Relaxed crystal structures

Pm2Pt4P3 (I-4m2), relaxed in r2SCAN:
{"group": "I-4m2", "cell": {"a": 4.149, "c": 18.991}, "sites": [["Pm", "4e", 0, 0, 0.1277], ["Pt", "4e", 0, 0, 0.3039], ["Pt", "4f", 0, 0.5, 0.4997], ["P", "2c", 0, 0.5, 0.25], ["P", "4e", 0, 0, 0.4262]]}

Pt2SiP (Pmn21), relaxed in r2SCAN:
{"group": "Pmn2_1", "cell": {"a": 3.6, "b": 6.602, "c": 5.505}, "sites": [["Pt", "2a", 0, 0.6955, 0.192], ["Pt", "2a", 0, 0.1932, 0.3128], ["Si", "2a", 0, 0.9079, 0.5641], ["P", "2a", 0, 0.3974, 0.9451]]}

Pt2AlP (Pmn21), relaxed in r2SCAN:
{"group": "Pmn2_1", "cell": {"a": 3.662, "b": 5.671, "c": 5.94}, "sites": [["Pt", "2a", 0, 0.739, 0.192], ["Pt", "2a", 0, 0.2517, 0.3072], ["Al", "2a", 0, 0.9391, 0.595], ["P", "2a", 0, 0.4096, 0.9293]]}

BaPt2P4 (I4/mmm), relaxed in r2SCAN:
{"group": "I4/mmm", "cell": {"a": 6.67, "c": 6.238}, "sites": [["Ba", "2a", 0, 0, 0], ["Pt", "4d", 0, 0.5, 0.25], ["P", "8j", 0.2647, 0.5, 0]]}

ZrPtP (P-6m2), relaxed in PBE:
{"group": "P-6m2", "cell": {"a": 4.037, "c": 3.641}, "sites": [["Zr", "1a", 0, 0, 0], ["Pt", "1d", "1/3", "2/3", 0.5], ["P", "1f", "2/3", "1/3", 0.5]]}

NbPtP (P-6m2), relaxed in PBE:
{"group": "P-6m2", "cell": {"a": 3.964, "c": 3.524}, "sites": [["Nb", "1a", 0, 0, 0], ["Pt", "1d", "1/3", "2/3", 0.5], ["P", "1f", "2/3", "1/3", 0.5]]}

PaPtP (I41md), relaxed in r2SCAN:
{"group": "I4_1md", "cell": {"a": 4.023, "c": 14.168}, "sites": [["Pa", "4a", 0, 0, 0], ["Pt", "4a", 0, 0, 0.5821], ["P", "4a", 0, 0, 0.4159]]}

PaPtP (P-6m2), relaxed in PBE:
{"group": "P-6m2", "cell": {"a": 4.122, "c": 3.89}, "sites": [["Pa", "1a", 0, 0, 0], ["Pt", "1d", "1/3", "2/3", 0.5], ["P", "1f", "2/3", "1/3", 0.5]]}

PaPtP (P63/mmc), relaxed in PBE:
{"group": "P6_3/mmc", "cell": {"a": 4.114, "c": 7.868}, "sites": [["Pa", "2a", 0, 0, 0], ["Pt", "2c", "1/3", "2/3", 0.25], ["P", "2d", "1/3", "2/3", 0.75]]}

Pa3Pt2P3 (R3m), relaxed in r2SCAN:
{"group": "R3m", "cell": {"a": 4.05, "c": 33.621}, "sites": [["Pa", "3a", 0, 0, 0], ["Pa", "3a", 0, 0, 0.1192], ["Pa", "3a", 0, 0, 0.8799], ["Pt", "3a", 0, 0, 0.3892], ["Pt", "3a", 0, 0, 0.269], ["P", "3a", 0, 0, 0.7295], ["P", "3a", 0, 0, 0.6117], ["P", "3a", 0, 0, 0.4992]]}

PaPtP (P3m1), relaxed in r2SCAN:
{"group": "P3m1", "cell": {"a": 4.06, "c": 4.02}, "sites": [["Pa", "1a", 0, 0, 0], ["Pt", "1b", "1/3", "2/3", 0.4415], ["P", "1c", "2/3", "1/3", 0.5435]]}

PaPtP (Cc), relaxed in r2SCAN:
{"group": "Cc", "cell": {"a": 5.703, "b": 5.689, "c": 7.603, "beta": 111.48}, "sites": [["Pa", "4a", 0, 0.1321, 0], ["Pt", "4a", 0.0596, 0.3611, 0.6639], ["P", "4a", 0.4282, 0.1466, 0.8312]]}
